Relaxed point defects in SmSrInS3Se (Pnma)

Each is one defect in a periodic cell, named by the atoms that it adds and removes. Nearby atoms may have rearranged, and its site needn't be the most stable one. Unless it was free, the lattice is the bulk crystal's, which may come from another functional.

In in place of one S atom (In13S35Se12Sm12Sr12, charge +1), loosely relaxed in r2SCAN+rVV10:
84
Lattice="11.6251 0 0 0 11.8292 0 0 0 14.6277" pbc="T T T"
Se 1.619 3.024 0.162
Se 1.654 6.968 0.219
Se 1.679 10.89 0.209
Sr 7.09 1.09 1.355
S 4.837 2.983 1.361
S 4.855 6.971 1.411
Sr 7.008 4.976 1.489
Sr 7.051 8.879 1.537
S 4.914 10.944 1.517
In 10.879 3.045 1.618
In 10.889 10.898 1.626
In 10.964 6.933 1.664
Sm 2.863 1.1 2.109
Sm 3.015 8.936 2.245
Sm 3.075 4.984 2.267
S 8.642 3 2.94
S 8.752 6.877 2.906
S 0.076 1.07 3.01
S 0.246 4.959 2.964
S 0.151 8.958 3.021
S 8.596 10.934 2.96
In 5.231 0.398 4.115
S 2.846 10.993 4.163
S 2.842 3.043 4.296
S 6.07 4.833 4.294
S 2.937 6.975 4.322
S 6.313 8.569 4.397
Sm 9.26 1.051 4.872
Sm 9.104 8.91 4.908
Sm 8.92 4.958 5.008
In 5.049 3.005 5.706
In 5.171 6.747 5.653
Sr 1.357 1.07 5.842
Sr 1.294 5.03 5.817
Sr 1.354 8.951 5.816
S 10.777 3.074 5.915
S 10.734 6.954 5.91
S 10.834 10.932 5.914
In 5.539 10.378 6.031
Se 7.486 2.495 6.822
Se 7.507 6.533 7.215
Se 7.846 10.36 7.299
Se 4.099 4.852 7.494
Se 4.089 0.999 7.584
Se 4.116 8.733 7.555
S 0.915 1.023 8.73
S 0.898 4.959 8.727
S 0.931 8.893 8.714
Sr 10.343 2.976 8.797
Sr 10.333 6.928 8.801
Sr 10.428 10.85 8.86
In 6.495 1.002 8.966
In 6.457 5.011 9.104
In 6.548 8.841 9.117
Sm 2.691 2.974 9.59
Sm 2.717 10.875 9.595
Sm 2.639 6.925 9.671
S 8.715 0.987 10.258
S 5.585 2.996 10.26
S 8.733 4.939 10.323
S 5.548 10.864 10.275
S 5.483 6.94 10.353
S 8.771 8.845 10.401
S 11.341 2.969 11.613
S 11.379 6.925 11.633
S 2.911 1.003 11.664
S 2.889 4.946 11.685
S 2.889 8.914 11.694
S 11.357 10.871 11.672
Sm 8.507 2.975 12.314
Sm 8.538 6.905 12.402
Sm 8.516 10.853 12.35
In 0.664 1.028 12.913
In 0.629 4.94 12.913
In 0.647 8.889 12.956
Sr 4.544 2.99 13.094
Sr 4.556 10.866 13.142
S 6.699 1.003 13.161
S 6.71 4.943 13.225
Sr 4.53 6.925 13.155
S 6.715 8.892 13.265
Se 9.917 1.014 14.402
Se 9.918 4.952 14.385
Se 9.929 8.927 14.436

In in place of one S atom (In13S35Se12Sm12Sr12, charge +3), relaxed in r2SCAN+rVV10:
84
Lattice="11.6251 0 0 0 11.8292 0 0 0 14.6277" pbc="T T T"
Se 1.701 3.003 0.205
Se 1.685 6.899 0.245
Se 1.71 10.795 0.208
Sr 7.335 0.983 1.189
S 4.899 6.897 1.426
S 4.939 2.761 1.526
Sr 7.065 4.924 1.516
Sr 7.067 8.873 1.516
S 4.943 11.04 1.525
In 10.908 2.987 1.652
In 10.985 6.902 1.71
In 10.917 10.809 1.655
Sm 2.758 0.987 2.025
Sm 3.118 4.923 2.302
Sm 3.132 8.879 2.31
S 0.101 0.984 3.031
S 8.645 2.922 2.971
S 0.26 4.895 3
S 8.719 6.901 2.96
S 0.277 8.903 3.002
S 8.649 10.873 2.972
In 5.498 0.976 3.82
S 3.021 2.851 4.321
S 6.046 4.897 4.343
S 2.903 6.898 4.343
S 6.022 8.901 4.337
S 3.024 10.959 4.319
Sm 9.108 0.985 4.988
Sm 8.928 4.924 5.015
Sm 8.922 8.876 5.021
In 5.151 6.896 5.605
Sr 1.293 0.986 5.837
Sr 1.274 4.928 5.82
Sr 1.275 8.87 5.822
S 10.755 2.975 5.912
S 10.7 6.9 5.902
S 10.753 10.822 5.914
In 5.056 3.199 5.96
In 5.051 10.596 5.967
Se 7.514 10.925 6.942
Se 7.516 2.875 6.953
Se 7.439 6.907 7.142
Se 4.188 0.988 7.405
Se 4.069 4.999 7.585
Se 4.064 8.798 7.59
S 0.944 0.987 8.725
S 0.893 4.932 8.725
S 0.892 8.87 8.727
Sr 10.373 2.958 8.803
Sr 10.346 6.901 8.793
Sr 10.373 10.842 8.803
In 6.515 0.989 8.976
In 6.455 4.996 9.062
In 6.455 8.805 9.065
Sm 2.643 2.981 9.677
Sm 2.594 6.9 9.729
Sm 2.641 10.82 9.678
S 8.734 0.983 10.233
S 5.512 2.964 10.22
S 5.512 10.842 10.217
S 8.704 4.931 10.257
S 8.704 8.869 10.259
S 5.476 6.901 10.366
S 11.406 2.974 11.619
S 11.37 6.905 11.633
S 11.41 10.834 11.618
S 2.95 0.985 11.692
S 2.895 4.916 11.733
S 2.895 8.882 11.733
Sm 8.568 2.973 12.298
Sm 8.57 10.828 12.3
Sm 8.518 6.9 12.351
In 0.706 0.99 12.883
In 0.646 4.954 12.975
In 0.649 8.855 12.974
S 6.76 0.984 13.065
Sr 4.593 2.951 13.138
Sr 4.594 10.848 13.137
S 6.745 4.905 13.24
Sr 4.555 6.899 13.165
S 6.747 8.894 13.24
Se 10.03 0.989 14.37
Se 9.941 4.927 14.43
Se 9.947 8.882 14.435

In in place of one S atom (In13S35Se12Sm12Sr12, charge -1), loosely relaxed in r2SCAN+rVV10:
84
Lattice="11.6251 0 0 0 11.8292 0 0 0 14.6277" pbc="T T T"
Se 1.701 2.905 0.214
Se 1.675 6.864 0.184
Se 1.671 10.8 0.194
S 4.868 6.857 1.367
S 4.879 10.85 1.446
Sr 7.11 0.94 1.477
S 4.911 2.862 1.472
Sr 7.043 4.904 1.512
Sr 7.024 8.811 1.489
In 10.981 2.953 1.616
In 10.953 6.832 1.637
In 10.965 10.731 1.607
Sm 2.989 0.946 2.213
Sm 3.039 8.807 2.226
Sm 3.086 4.878 2.287
S 8.734 10.753 2.845
S 8.76 2.949 2.866
S 8.73 6.864 2.901
S 0.172 0.922 2.969
S 0.267 4.896 2.965
S 0.211 8.77 2.964
S 2.83 2.898 4.247
S 2.661 10.741 4.18
S 6.169 4.998 4.312
S 2.953 6.865 4.297
S 6.125 8.806 4.299
Sm 9.452 0.896 4.744
In 6.353 0.946 4.832
Sm 8.966 8.822 4.946
Sm 8.956 4.848 4.975
In 5.232 6.893 5.624
In 4.844 10.646 5.572
In 5.058 3.162 5.795
Sr 1.316 4.893 5.799
Sr 1.3 8.73 5.82
Sr 1.395 0.927 5.89
S 10.816 2.924 5.909
S 10.696 6.805 5.881
S 10.843 10.663 5.884
Se 7.769 11.549 6.97
Se 7.551 7.348 7.175
Se 7.695 3.528 7.308
Se 4.104 5.141 7.459
Se 4.045 8.971 7.54
Se 3.903 1.081 7.859
S 0.887 4.915 8.701
S 0.849 8.851 8.717
S 0.795 0.953 8.758
Sr 10.309 2.965 8.809
Sr 10.289 6.882 8.777
Sr 10.279 10.854 8.764
In 6.438 1.058 8.933
In 6.473 4.941 9.109
In 6.413 8.856 9.055
Sm 2.588 6.896 9.643
Sm 2.634 10.861 9.627
Sm 2.576 2.903 9.719
S 8.686 1.022 10.333
S 5.485 2.979 10.333
S 5.456 6.894 10.292
S 8.697 8.881 10.311
S 5.576 10.858 10.277
S 8.737 4.973 10.411
S 11.411 2.957 11.62
S 11.411 6.904 11.585
S 11.362 10.832 11.608
S 2.895 0.958 11.742
S 2.902 4.93 11.713
S 2.908 8.873 11.688
Sm 8.512 10.858 12.318
Sm 8.531 2.961 12.358
Sm 8.554 6.92 12.38
In 0.64 0.963 12.933
In 0.659 4.94 12.929
In 0.656 8.865 12.92
Sr 4.554 6.898 13.119
Sr 4.573 10.833 13.13
S 6.717 0.99 13.244
Sr 4.564 2.956 13.163
S 6.714 8.873 13.226
S 6.727 4.941 13.256
Se 9.928 8.849 14.349
Se 9.939 0.98 14.367
Se 9.955 4.923 14.366

In in place of one S atom (In13S35Se12Sm12Sr12, charge -3), loosely relaxed in r2SCAN+rVV10:
84
Lattice="11.6251 0 0 0 11.8292 0 0 0 14.6277" pbc="T T T"
Se 1.732 6.901 0.191
Se 1.849 3.069 0.343
Se 1.843 10.721 0.332
S 4.946 6.897 1.352
Sr 7.181 0.983 1.504
S 5.018 2.95 1.501
Sr 7.138 4.94 1.521
Sr 7.137 8.856 1.513
S 5.015 10.848 1.496
In 11.04 2.945 1.663
In 11.029 6.899 1.685
In 11.037 10.855 1.663
Sm 3.153 0.985 2.279
Sm 3.17 4.922 2.311
Sm 3.173 8.87 2.312
S 0.321 0.984 2.994
S 8.783 2.967 2.958
S 0.295 4.933 2.997
S 8.774 6.901 2.96
S 0.296 8.865 2.993
S 8.78 10.827 2.957
S 6.118 0.983 4.315
S 2.923 2.953 4.332
S 6.081 4.946 4.309
S 2.921 6.896 4.349
S 6.074 8.858 4.299
S 2.915 10.845 4.33
Sm 8.929 0.982 5.028
Sm 8.903 4.922 5.052
Sm 8.899 8.868 5.051
In 5.174 2.958 5.637
In 5.167 10.843 5.634
In 5.155 6.904 5.659
Sr 1.255 0.985 5.78
Sr 1.249 4.931 5.798
Sr 1.242 8.862 5.79
S 10.716 2.969 5.9
S 10.694 6.891 5.908
S 10.712 10.83 5.903
Se 7.564 2.919 7.055
Se 7.521 6.923 7.057
Se 7.546 10.863 7.075
Se 4.08 0.972 7.426
Se 4.019 4.878 7.428
Se 4.017 8.893 7.424
S 0.818 0.993 8.631
S 0.774 4.993 8.677
S 0.771 8.819 8.669
Sr 10.299 2.968 8.82
Sr 10.228 6.909 8.809
Sr 10.298 10.846 8.82
In 6.418 0.983 8.955
In 6.407 4.906 9.022
In 6.407 8.884 9.02
Sm 2.633 3.037 9.308
Sm 2.629 10.769 9.306
Sm 2.564 6.909 9.671
S 5.341 6.906 10.243
S 8.637 0.989 10.291
S 5.323 2.882 10.314
S 5.333 10.905 10.304
S 8.689 4.926 10.36
S 8.689 8.881 10.358
In 3.513 0.981 11.328
S 11.335 2.981 11.629
S 2.888 4.876 11.639
S 11.429 6.913 11.615
S 2.894 8.929 11.627
S 11.328 10.847 11.621
Sm 8.616 2.949 12.405
Sm 8.634 6.905 12.379
Sm 8.613 10.854 12.408
In 0.961 0.994 12.835
In 0.694 4.912 12.945
In 0.694 8.917 12.939
Sr 4.559 6.902 13.061
S 6.793 0.985 13.247
S 6.799 4.964 13.246
S 6.795 8.833 13.242
Sr 4.625 3.095 13.301
Sr 4.63 10.697 13.295
Se 9.982 4.935 14.445
Se 9.978 8.868 14.443
Se 10.072 0.982 14.459

In in place of one S atom (In13S35Se12Sm12Sr12, charge +2, atomic moments summing to 0.6 μB), loosely relaxed in r2SCAN+rVV10:
84
Lattice="11.6251 0 0 0 11.8292 0 0 0 14.6277" pbc="T T T"
Se 1.726 2.931 0.225
Se 1.679 6.885 0.232
Se 1.68 10.827 0.224
Sr 7.222 0.88 1.255
S 4.953 2.882 1.429
S 4.889 6.864 1.409
S 4.915 10.907 1.423
Sr 7.106 4.966 1.468
Sr 7.049 8.842 1.5
In 10.974 2.942 1.62
In 10.986 6.911 1.698
In 10.948 10.791 1.659
Sm 2.955 0.942 2.177
Sm 3.046 4.919 2.264
Sm 3.136 8.86 2.286
S 8.667 2.913 2.905
S 8.74 6.912 2.944
S 8.685 10.819 2.938
S 0.134 0.955 3.033
S 0.199 4.893 2.998
S 0.301 8.881 3
In 5.846 2.152 3.882
S 2.946 2.912 4.263
S 6.161 4.868 4.326
S 2.907 6.877 4.317
S 6.018 8.852 4.306
S 2.98 10.894 4.351
Sm 9.146 0.958 4.904
Sm 8.963 4.914 4.984
Sm 8.889 8.866 5.024
In 5.15 6.86 5.586
Sr 1.302 0.977 5.838
Sr 1.269 4.922 5.806
Sr 1.282 8.846 5.823
In 5.035 10.665 5.812
S 10.749 2.946 5.9
S 10.696 6.893 5.896
S 10.73 10.79 5.924
In 4.933 3.113 6.32
Se 7.439 11.124 6.793
Se 7.453 7.023 7.134
Se 7.562 3.075 7.18
Se 4.028 0.923 7.618
Se 4.033 5.19 7.554
Se 4.07 8.895 7.567
S 0.863 0.938 8.73
S 0.876 4.886 8.715
S 0.875 8.837 8.724
Sr 10.345 2.936 8.802
Sr 10.332 6.87 8.784
Sr 10.342 10.809 8.806
In 6.501 0.991 8.997
In 6.526 4.948 9.061
In 6.4 8.757 9.07
Sm 2.571 2.907 9.711
Sm 2.563 6.868 9.731
Sm 2.634 10.802 9.66
S 5.443 2.97 10.208
S 8.684 8.841 10.246
S 5.555 10.815 10.237
S 8.726 0.966 10.255
S 8.743 4.918 10.314
S 5.467 6.837 10.346
S 11.444 2.925 11.618
S 11.413 6.883 11.61
S 11.391 10.803 11.622
S 2.932 0.942 11.702
S 2.895 4.894 11.736
S 2.904 8.855 11.726
Sm 8.597 2.943 12.342
Sm 8.548 10.804 12.294
Sm 8.556 6.885 12.357
In 0.695 0.936 12.933
In 0.66 4.918 12.971
In 0.658 8.839 12.97
S 6.752 0.971 13.089
Sr 4.604 2.931 13.092
Sr 4.592 10.811 13.118
S 6.762 4.891 13.212
Sr 4.571 6.871 13.153
S 6.756 8.854 13.225
Se 9.98 0.972 14.382
Se 9.959 4.895 14.392
Se 9.952 8.848 14.415

In in place of one S atom (In13S35Se12Sm12Sr12, charge -2, atomic moments summing to 0.5 μB), loosely relaxed in r2SCAN+rVV10:
84
Lattice="11.6251 0 0 0 11.8292 0 0 0 14.6277" pbc="T T T"
Se 1.717 6.914 0.198
Se 1.807 3.081 0.331
Se 1.803 10.73 0.327
S 4.983 2.965 1.449
S 4.933 6.899 1.364
S 4.977 10.833 1.443
Sr 7.127 0.983 1.505
Sr 7.13 4.941 1.508
Sr 7.13 8.858 1.503
In 11.037 2.964 1.694
In 10.997 6.9 1.67
In 11.031 10.834 1.685
Sm 3.132 0.985 2.244
Sm 3.143 4.927 2.298
Sm 3.139 8.869 2.293
S 0.317 0.981 3.003
S 8.774 2.958 2.965
S 0.269 4.953 3.025
S 8.759 6.902 2.977
S 0.264 8.847 3.026
S 8.773 10.841 2.966
S 6.137 0.983 4.324
S 2.941 2.955 4.338
S 6.119 4.939 4.308
S 2.93 6.899 4.347
S 6.12 8.862 4.301
S 2.936 10.849 4.333
Sm 8.945 0.984 5.034
Sm 8.945 4.917 5.038
Sm 8.949 8.873 5.037
In 5.191 2.963 5.622
In 5.179 6.904 5.618
In 5.187 10.833 5.615
Sr 1.286 0.986 5.797
Sr 1.281 4.929 5.806
Sr 1.276 8.868 5.797
S 10.738 2.952 5.921
S 10.726 6.891 5.91
S 10.736 10.847 5.92
Se 7.553 2.958 7.09
Se 7.536 6.929 7.075
Se 7.545 10.858 7.104
Se 4.129 0.987 7.436
Se 4.115 4.936 7.445
Se 4.12 8.872 7.427
S 0.92 0.986 8.71
S 0.854 4.953 8.686
S 0.857 8.84 8.676
Sr 10.349 2.961 8.829
Sr 10.313 6.902 8.799
Sr 10.35 10.837 8.828
In 6.457 0.978 8.985
In 6.455 4.925 8.994
In 6.461 8.866 8.986
Sm 2.76 3.036 9.334
Sm 2.746 10.758 9.339
Sm 2.62 6.897 9.649
S 5.431 6.903 10.236
S 8.687 0.981 10.27
S 5.476 2.947 10.28
S 8.688 4.949 10.285
S 8.692 8.854 10.288
S 5.474 10.839 10.267
In 2.958 0.98 11.59
S 11.23 3.034 11.644
S 2.889 4.905 11.627
S 11.407 6.905 11.614
S 2.896 8.89 11.618
S 11.242 10.782 11.632
Sm 8.533 2.969 12.345
Sm 8.613 6.899 12.364
Sm 8.542 10.825 12.351
In 0.683 4.914 12.942
In 0.686 8.897 12.942
In 0.593 0.993 12.976
Sr 4.543 6.9 13.077
S 6.742 0.978 13.214
Sr 4.623 3.086 13.214
S 6.777 4.978 13.228
S 6.777 8.815 13.224
Sr 4.629 10.701 13.203
Se 9.945 8.87 14.441
Se 9.95 0.998 14.503
Se 9.954 4.948 14.452

In in place of one Se atom (In13S36Se11Sm12Sr12, charge +1), loosely relaxed in r2SCAN+rVV10:
84
Lattice="11.6251 0 0 0 11.8292 0 0 0 14.6277" pbc="T T T"
Se 1.675 3.007 0.243
Se 1.61 10.846 0.187
Se 1.618 6.878 0.266
S 4.867 10.839 1.33
S 4.919 2.958 1.433
S 4.886 6.876 1.389
Sr 7.061 0.983 1.485
Sr 7.092 4.935 1.509
Sr 7.048 8.876 1.465
In 10.918 3.009 1.662
In 10.913 10.829 1.676
In 10.968 6.864 1.753
Sm 3.067 0.98 2.178
Sm 3.036 8.836 2.187
Sm 3.067 4.911 2.266
S 0.221 1.005 2.883
S 8.719 6.922 2.936
S 8.712 2.948 2.966
S 0.208 8.876 2.994
S 8.698 10.851 2.952
S 0.21 4.896 3.073
S 2.818 10.801 4.136
S 2.887 6.87 4.243
S 2.974 2.909 4.305
S 6.178 4.99 4.302
S 6.122 8.862 4.278
S 6.139 0.981 4.355
Sm 8.937 1 5.033
Sm 9.053 4.943 4.998
Sm 8.949 8.885 5.008
In 5.046 10.759 5.444
In 5.293 3.02 5.503
In 5.156 6.899 5.533
Sr 1.236 0.956 5.573
Sr 1.31 8.873 5.81
S 10.819 2.935 5.917
Sr 1.377 4.912 5.86
S 10.77 6.92 5.927
S 10.728 10.868 5.905
Se 7.702 3.025 7.036
Se 7.529 6.813 7.111
Se 7.533 10.671 7.1
Se 3.999 8.317 7.392
Se 4.178 4.449 7.474
In 4.35 0.328 7.718
S 1.665 1.03 8.414
S 0.851 8.918 8.733
Sr 10.224 10.815 8.747
Sr 10.441 2.989 8.802
S 0.984 4.983 8.768
Sr 10.317 6.929 8.804
In 6.49 5.028 8.936
In 6.353 8.864 8.855
In 6.581 1.343 8.958
Sm 2.633 6.984 9.715
Sm 2.834 3.113 9.789
S 4.999 10.792 9.95
Sm 2.198 10.806 10.148
S 8.724 0.995 10.243
S 8.741 4.946 10.258
S 5.491 6.931 10.28
S 8.602 8.931 10.268
S 5.685 3.165 10.481
S 11.378 2.954 11.611
S 11.342 6.942 11.639
S 11.387 10.922 11.61
S 2.872 1.108 11.837
S 2.895 5.004 11.796
S 2.828 8.791 11.892
Sm 8.484 3 12.3
Sm 8.516 6.938 12.302
Sm 8.564 10.87 12.382
In 0.616 4.952 12.953
In 0.629 1.069 13.084
In 0.583 8.854 13.073
Sr 4.579 10.876 13.064
S 6.721 0.977 13.16
Sr 4.588 3.024 13.218
Sr 4.623 6.919 13.157
S 6.721 8.945 13.162
S 6.774 4.991 13.261
Se 9.882 1.026 14.37
Se 9.948 4.926 14.412
Se 9.875 8.922 14.384

In in place of one Se atom (In13S36Se11Sm12Sr12, charge +3), relaxed in r2SCAN+rVV10:
84
Lattice="11.6251 0 0 0 11.8292 0 0 0 14.6277" pbc="T T T"
Se 1.675 3 0.222
Se 1.676 10.79 0.225
Se 1.671 6.901 0.273
Sr 7.066 0.985 1.447
S 4.898 2.96 1.372
S 4.899 6.899 1.409
S 4.9 10.835 1.373
Sr 7.076 4.923 1.458
Sr 7.077 8.871 1.459
In 10.961 2.985 1.679
In 11.019 6.893 1.732
In 10.958 10.808 1.675
Sm 3.118 0.982 2.229
Sm 3.093 4.934 2.268
Sm 3.091 8.863 2.264
S 0.277 0.979 2.885
S 8.715 2.941 2.923
S 8.752 6.894 2.882
S 8.712 10.858 2.922
S 0.242 4.906 3.038
S 0.228 8.884 3.039
S 6.037 0.982 4.308
S 2.918 2.941 4.339
S 6.158 5.014 4.285
S 2.896 6.903 4.326
S 6.168 8.779 4.288
S 2.917 10.856 4.333
Sm 8.969 4.951 4.946
Sm 8.984 8.835 4.933
Sm 8.868 0.981 4.988
In 5.197 3.088 5.446
In 5.199 10.705 5.437
Sr 1.13 0.981 5.596
In 5.086 6.899 5.666
Sr 1.267 4.92 5.834
Sr 1.267 8.877 5.833
S 10.66 2.941 5.907
S 10.707 6.891 5.923
S 10.659 10.85 5.907
Se 7.424 2.899 7.125
Se 7.455 6.92 7.103
Se 7.42 10.94 7.136
Se 4.077 4.884 7.434
Se 4.072 8.961 7.432
In 4.166 0.969 7.739
S 1.324 0.978 8.489
S 0.837 4.979 8.743
S 0.835 8.81 8.741
Sr 10.356 2.987 8.774
Sr 10.237 6.897 8.808
Sr 10.353 10.805 8.774
In 6.396 4.928 8.928
In 6.392 8.884 8.931
In 6.879 0.994 9.117
Sm 2.639 6.897 9.658
S 5.26 2.786 9.99
Sm 2.367 3.077 9.982
Sm 2.371 10.708 9.98
S 5.259 11.024 9.998
S 5.469 6.904 10.243
S 8.627 4.848 10.257
S 8.626 8.943 10.258
S 8.952 0.984 10.383
S 11.502 2.953 11.593
S 11.388 6.897 11.635
S 11.505 10.846 11.588
S 2.876 0.982 11.822
S 2.941 5.018 11.79
S 2.941 8.775 11.792
Sm 8.554 6.9 12.315
Sm 8.661 2.984 12.44
Sm 8.665 10.812 12.439
In 0.674 4.96 13.028
In 0.673 8.836 13.026
In 0.693 0.981 13.097
S 6.807 0.983 13.109
Sr 4.637 2.949 13.095
Sr 4.635 10.847 13.097
S 6.778 4.897 13.16
Sr 4.657 6.899 13.164
S 6.778 8.903 13.161
Se 9.963 0.982 14.381
Se 9.953 4.918 14.396
Se 9.95 8.873 14.393

In in place of one Se atom (In13S36Se11Sm12Sr12, charge -1), loosely relaxed in r2SCAN+rVV10:
84
Lattice="11.6251 0 0 0 11.8292 0 0 0 14.6277" pbc="T T T"
Se 1.671 2.991 0.25
Se 1.644 6.898 0.248
Se 1.625 10.866 0.237
S 4.866 10.859 1.325
S 4.907 2.961 1.402
S 4.885 6.905 1.375
Sr 7.049 1 1.5
Sr 7.077 4.952 1.49
Sr 7.037 8.891 1.485
In 10.961 3.008 1.68
In 10.954 6.888 1.707
In 10.958 10.882 1.701
Sm 3.059 0.98 2.244
Sm 3.056 8.886 2.233
Sm 3.089 4.924 2.271
S 8.731 2.991 2.918
S 8.717 6.922 2.925
S 8.716 10.869 2.912
S 0.213 1.033 3.011
S 0.247 4.942 3.039
S 0.208 8.88 2.996
S 2.916 6.894 4.242
S 2.869 10.84 4.202
S 2.983 2.921 4.31
S 6.149 4.997 4.275
S 6.142 8.923 4.312
S 6.211 0.982 4.37
Sm 9.048 1.048 4.958
Sm 9.047 4.951 5.005
Sm 9.016 8.925 4.965
In 5.334 3.007 5.513
In 5.205 6.943 5.527
In 5.138 10.819 5.688
Sr 1.344 0.985 5.827
Sr 1.388 4.958 5.848
Sr 1.334 8.893 5.808
S 10.872 2.997 5.867
S 10.761 6.942 5.922
S 10.786 10.906 5.871
Se 7.759 2.987 6.931
Se 7.734 10.425 7.134
Se 7.486 6.662 7.162
Se 3.991 8.28 7.417
Se 4.109 4.37 7.457
In 4.266 0.455 7.903
S 0.809 1.085 8.708
S 0.937 4.997 8.742
S 0.857 8.9 8.714
Sr 10.348 3.045 8.77
Sr 10.282 6.951 8.795
Sr 10.299 10.854 8.767
In 6.702 1.17 8.876
In 6.379 8.845 8.894
In 6.399 4.961 8.993
Sm 2.676 2.94 9.68
Sm 2.613 6.955 9.71
Sm 2.282 10.89 9.944
S 5.103 10.757 10.016
S 8.769 0.993 10.311
S 8.69 4.963 10.292
S 5.468 6.913 10.301
S 8.644 8.914 10.332
S 5.636 3.043 10.406
S 11.339 2.999 11.639
S 11.349 6.931 11.627
S 11.417 10.884 11.639
S 2.884 4.935 11.729
S 2.858 1.065 11.821
S 2.818 8.846 11.824
Sm 8.485 2.998 12.302
Sm 8.518 6.928 12.327
Sm 8.578 10.858 12.384
In 0.633 4.962 12.948
In 0.614 1.067 13.028
In 0.598 8.865 13.037
Sr 4.585 10.866 13.042
Sr 4.566 6.912 13.135
S 6.735 0.973 13.196
Sr 4.587 3.001 13.153
S 6.715 8.917 13.191
S 6.74 4.978 13.253
Se 9.91 1.021 14.402
Se 9.94 4.953 14.416
Se 9.894 8.906 14.393

In in place of one Se atom (In13S36Se11Sm12Sr12, charge -3), relaxed in r2SCAN+rVV10:
84
Lattice="11.6251 0 0 0 11.8292 0 0 0 14.6277" pbc="T T T"
Se 1.67 2.957 0.187
Se 1.674 6.893 0.198
Se 1.673 10.837 0.19
S 4.893 2.946 1.365
S 4.885 6.897 1.374
S 4.893 10.849 1.364
Sr 7.101 0.98 1.461
Sr 7.036 4.927 1.556
Sr 7.035 8.867 1.556
In 10.96 2.985 1.652
In 10.936 6.901 1.666
In 10.965 10.812 1.657
Sm 3.049 0.983 2.225
Sm 3.087 4.916 2.269
Sm 3.095 8.879 2.273
S 0.214 0.983 2.932
S 8.748 2.976 2.916
S 8.707 6.901 2.95
S 8.75 10.815 2.916
S 0.259 4.953 2.966
S 0.273 8.844 2.964
S 6.318 0.982 4.22
S 2.836 2.949 4.185
S 2.843 10.849 4.19
S 2.913 6.894 4.324
S 6.034 4.895 4.373
S 6.028 8.903 4.373
Sm 8.972 0.979 4.973
Sm 8.944 4.92 5.042
Sm 8.937 8.873 5.05
In 5.178 2.838 5.642
Sr 1.295 0.984 5.746
In 5.133 6.898 5.687
In 5.173 10.962 5.65
S 10.789 2.94 5.839
Sr 1.319 4.908 5.815
Sr 1.321 8.883 5.814
S 10.793 10.848 5.839
S 10.75 6.898 5.901
Se 7.761 3.222 7.109
Se 7.503 6.905 7.077
Se 7.761 10.594 7.103
In 4.278 0.99 7.543
Se 3.992 5.043 7.629
Se 3.994 8.74 7.615
S 0.893 0.983 8.662
S 0.853 4.944 8.727
S 0.855 8.858 8.727
Sr 10.354 2.961 8.77
Sr 10.292 6.9 8.794
Sr 10.354 10.839 8.77
In 6.437 4.889 8.929
In 6.441 8.911 8.924
In 6.546 0.991 9.051
Sm 2.659 2.964 9.644
Sm 2.691 6.901 9.582
Sm 2.665 10.835 9.633
S 8.763 0.983 10.324
S 8.702 4.918 10.306
S 5.62 6.904 10.302
S 8.702 8.882 10.305
S 5.508 3.052 10.387
S 5.496 10.746 10.375
S 11.367 2.96 11.617
S 11.303 6.9 11.642
S 11.362 10.84 11.623
S 2.874 0.982 11.704
S 2.87 4.942 11.698
S 2.866 8.859 11.699
Sm 8.504 2.971 12.324
Sm 8.467 6.9 12.302
Sm 8.51 10.832 12.328
In 0.638 0.984 12.947
In 0.636 4.941 12.94
In 0.638 8.856 12.94
Sr 4.545 2.969 13.115
Sr 4.562 6.903 13.096
Sr 4.547 10.832 13.112
S 6.71 0.984 13.198
S 6.725 4.936 13.286
S 6.729 8.869 13.286
Se 9.909 0.983 14.366
Se 9.922 4.918 14.396
Se 9.929 8.869 14.404

In in place of one Se atom (In13S36Se11Sm12Sr12, charge +2, atomic moments summing to 0.6 μB), relaxed in r2SCAN+rVV10:
84
Lattice="11.6251 0 0 0 11.8292 0 0 0 14.6277" pbc="T T T"
Se 1.683 3.018 0.234
Se 1.645 10.825 0.198
Se 1.652 6.899 0.26
S 4.909 2.964 1.403
S 4.895 6.893 1.41
S 4.88 10.837 1.352
Sr 7.06 0.993 1.468
Sr 7.076 4.935 1.493
Sr 7.058 8.879 1.466
In 10.939 3.021 1.66
In 10.99 6.886 1.727
In 10.934 10.822 1.664
Sm 3.094 0.99 2.203
Sm 3.052 8.853 2.22
Sm 3.088 4.923 2.278
S 0.245 1.003 2.859
S 8.714 2.959 2.941
S 8.731 6.908 2.911
S 8.703 10.865 2.929
S 0.234 4.919 3.046
S 0.203 8.883 3.018
S 2.846 10.828 4.215
S 6.082 0.998 4.324
S 2.939 2.927 4.33
S 6.141 4.969 4.323
S 2.897 6.893 4.291
S 6.168 8.828 4.309
Sm 8.886 1.009 4.999
Sm 8.991 4.965 4.983
Sm 8.979 8.872 4.953
In 5.113 10.747 5.432
Sr 1.147 0.989 5.562
In 5.21 3.029 5.552
In 5.133 6.89 5.609
Sr 1.314 4.928 5.841
Sr 1.291 8.886 5.825
S 10.71 2.965 5.912
S 10.735 6.924 5.921
S 10.677 10.872 5.9
Se 7.536 2.859 7.12
Se 7.507 6.788 7.117
Se 7.446 10.82 7.168
Se 4.056 8.531 7.424
Se 4.098 4.63 7.501
In 4.157 0.565 7.611
S 1.407 0.985 8.447
S 0.91 4.99 8.745
S 0.849 8.873 8.738
Sr 10.409 2.985 8.795
Sr 10.288 6.913 8.81
Sr 10.29 10.815 8.757
In 6.381 8.883 8.892
In 6.457 4.963 8.962
In 6.732 1.094 9.08
Sm 2.666 6.936 9.653
Sm 2.667 3.09 9.794
S 5.115 11.002 9.894
Sm 2.226 10.781 10.111
S 8.856 0.978 10.339
S 5.543 2.972 10.297
S 8.71 4.898 10.271
S 5.515 6.928 10.278
S 8.617 8.944 10.266
S 11.475 2.955 11.577
S 11.37 6.936 11.641
S 11.446 10.89 11.616
S 2.882 1.068 11.822
S 2.931 5.001 11.76
S 2.916 8.779 11.816
Sm 8.532 6.917 12.302
Sm 8.599 2.99 12.378
Sm 8.625 10.838 12.431
In 0.66 4.954 12.958
S 6.771 0.971 13.141
In 0.672 1.057 13.092
In 0.648 8.847 13.051
Sr 4.609 10.87 13.081
Sr 4.619 2.995 13.158
S 6.785 4.935 13.215
Sr 4.638 6.895 13.165
S 6.745 8.925 13.162
Se 9.929 1.019 14.372
Se 9.964 4.929 14.389
Se 9.918 8.895 14.396
